Relaxed crystal structures

BiScTe3 (R3m), relaxed in vdW-DF-cx:
{"group": "R3m", "cell": {"a": 4.213, "c": 30.5}, "sites": [["Bi", "3a", 0, 0, 0], ["Sc", "3a", 0, 0, 0.202], ["Te", "3a", 0, 0, 0.3914], ["Te", "3a", 0, 0, 0.5929], ["Te", "3a", 0, 0, 0.8186]]}

InSbTe3 (R3m), relaxed in vdW-DF-cx:
{"group": "R3m", "cell": {"a": 4.277, "c": 29.338}, "sites": [["In", "3a", 0, 0, 0], ["Sb", "3a", 0, 0, 0.2012], ["Te", "3a", 0, 0, 0.3859], ["Te", "3a", 0, 0, 0.6025], ["Te", "3a", 0, 0, 0.8098]]}

ScInTe3 (Cmc21), relaxed in vdW-DF-cx:
{"group": "Cmc2_1", "cell": {"a": 4.243, "b": 21.492, "c": 7.008}, "sites": [["Sc", "4a", 0, 0.1663, 0], ["In", "4a", 0, 0.3795, 0.0877], ["Te", "4a", 0, 0.0549, 0.7613], ["Te", "4a", 0, 0.265, 0.2926], ["Te", "4a", 0, 0.3991, 0.6983]]}

ScInTe3 (R3m), relaxed in vdW-DF-cx:
{"group": "R3m", "cell": {"a": 4.166, "c": 29.954}, "sites": [["In", "3a", 0, 0, 0], ["Sc", "3a", 0, 0, 0.2022], ["Te", "3a", 0, 0, 0.3841], ["Te", "3a", 0, 0, 0.597], ["Te", "3a", 0, 0, 0.818]]}
